Relaxed crystal structures

NbS2ICl (P-1), relaxed in vdW-DF-cx:
{"group": "P-1", "cell": {"a": 6.424, "b": 6.761, "c": 7.104, "alpha": 87.35, "beta": 68.83, "gamma": 60.57}, "sites": [["Nb", "2i", 0.1391, 0.1129, 0.4995], ["S", "2i", 0.1231, 0.9711, 0.1895], ["S", "2i", 0.2112, 0.7455, 0.6292], ["I", "2i", 0.2408, 0.4364, 0.2399], ["Cl", "2i", 0.377, 0.1421, 0.7163]]}

NbS2Cl2 (C2/m), relaxed in vdW-DF-cx:
{"group": "C2/m", "cell": {"a": 6.216, "b": 11.058, "c": 6.689, "beta": 110.79}, "sites": [["Nb", "4g", 0, 0.1297, 0], ["S", "4i", 0.1513, 0, 0.3249], ["S", "4i", 0.3475, 0, 0.1393], ["Cl", "8j", 0.2769, 0.2925, 0.2298]]}

NbSe2Cl2 (P-1), relaxed in vdW-DF-cx:
{"group": "P-1", "cell": {"a": 6.507, "b": 6.509, "c": 7.257, "alpha": 87.95, "beta": 67.25, "gamma": 57.85}, "sites": [["Nb", "2i", 0.1301, 0.1287, 0.0001], ["Se", "2i", 0.8109, 0.0857, 0.334], ["Se", "2i", 0.2282, 0.7271, 0.1438], ["Cl", "2i", 0.3546, 0.159, 0.217], ["Cl", "2i", 0.7778, 0.5771, 0.2178]]}

NbSCl (P63mc), relaxed in vdW-DF-cx:
{"group": "P6_3mc", "cell": {"a": 3.248, "c": 12.531}, "sites": [["Nb", "2b", "1/3", "2/3", 0.25], ["S", "2b", "1/3", "2/3", 0.6241], ["Cl", "2b", "1/3", "2/3", 0.8833]]}

NbSCl (F-43m), relaxed in vdW-DF-cx:
{"group": "F-43m", "cell": {"a": 9.879}, "sites": [["Nb", "16e", 0.6047, 0.6047, 0.6047], ["S", "16e", 0.3655, 0.3655, 0.3655], ["Cl", "16e", 0.87, 0.87, 0.87]]}

NbSCl (P63mc), relaxed in r2SCAN+rVV10:
{"group": "P6_3mc", "cell": {"a": 3.272, "c": 12.585}, "sites": [["Nb", "2b", "1/3", "2/3", 0.25], ["S", "2b", "1/3", "2/3", 0.6258], ["Cl", "2b", "1/3", "2/3", 0.8831]]}

TaNbS2Cl2 (P3m1), relaxed in vdW-DF-cx:
{"group": "P3m1", "cell": {"a": 3.239, "c": 12.546}, "sites": [["Nb", "1b", "1/3", "2/3", 0.25], ["S", "1c", "2/3", "1/3", 0.124], ["Cl", "1c", "2/3", "1/3", 0.3834], ["Ta", "1c", "2/3", "1/3", 0.7493], ["S", "1b", "1/3", "2/3", 0.6239], ["Cl", "1b", "1/3", "2/3", 0.8833]]}

NbSCl (P-3m1), relaxed in vdW-DF-cx:
{"group": "P-3m1", "cell": {"a": 3.247, "c": 12.594}, "sites": [["Nb", "2d", "1/3", "2/3", 0.2437], ["S", "2d", "2/3", "1/3", 0.1185], ["Cl", "2d", "2/3", "1/3", 0.3773]]}

NbSCl (R3m), relaxed in vdW-DF-cx:
{"group": "R3m", "cell": {"a": 3.249, "c": 18.729}, "sites": [["Nb", "3a", 0, 0, 0], ["S", "3a", 0, 0, 0.2492], ["Cl", "3a", 0, 0, 0.4225]]}

Ta2NbS3Cl3 (P3m1), relaxed in vdW-DF-cx:
{"group": "P3m1", "cell": {"a": 3.237, "c": 18.786}, "sites": [["Nb", "1a", 0, 0, 0.167], ["S", "1b", "1/3", "2/3", 0.0829], ["Cl", "1b", "1/3", "2/3", 0.2561], ["Ta", "1c", "2/3", "1/3", 0.4999], ["S", "1a", 0, 0, 0.4162], ["Cl", "1a", 0, 0, 0.5894], ["Ta", "1b", "1/3", "2/3", 0.8335], ["S", "1c", "2/3", "1/3", 0.7497], ["Cl", "1c", "2/3", "1/3", 0.9229]]}

Nb2S2BrCl (P3m1), relaxed in vdW-DF-cx:
{"group": "P3m1", "cell": {"a": 3.286, "c": 12.622}, "sites": [["Nb", "1b", "1/3", "2/3", 0.25], ["S", "1c", "2/3", "1/3", 0.1261], ["Cl", "1c", "2/3", "1/3", 0.3811], ["Nb", "1c", "2/3", "1/3", 0.7412], ["S", "1b", "1/3", "2/3", 0.6175], ["Br", "1b", "1/3", "2/3", 0.8858]]}

TaNbS2Cl2 (Pm), relaxed in vdW-DF-cx:
{"group": "Pm", "cell": {"a": 5.615, "b": 3.241, "c": 6.53, "beta": 106.66}, "sites": [["Nb", "1a", 0, 0, 0], ["Ta", "1b", 0.5017, 0.5, -0.0038], ["S", "1a", 0.2506, 0, 0.7464], ["S", "1b", 0.7498, 0.5, 0.7463], ["Cl", "1a", 0.4256, 0, 0.265], ["Cl", "1b", 0.9211, 0.5, 0.2669]]}

TaNbS2Cl2 (Pm), relaxed in vdW-DF-cx:
{"group": "Pm", "cell": {"a": 5.852, "b": 3.242, "c": 6.36, "beta": 92.13}, "sites": [["Nb", "1a", 0, 0, 0], ["Ta", "1b", 0.4008, 0.5, 0.0043], ["S", "1b", 0.1026, 0.5, 0.7304], ["S", "1a", 0.6129, 0, 0.7977], ["Cl", "1a", 0.3087, 0, 0.2921], ["Cl", "1b", 0.7909, 0.5, 0.2402]]}
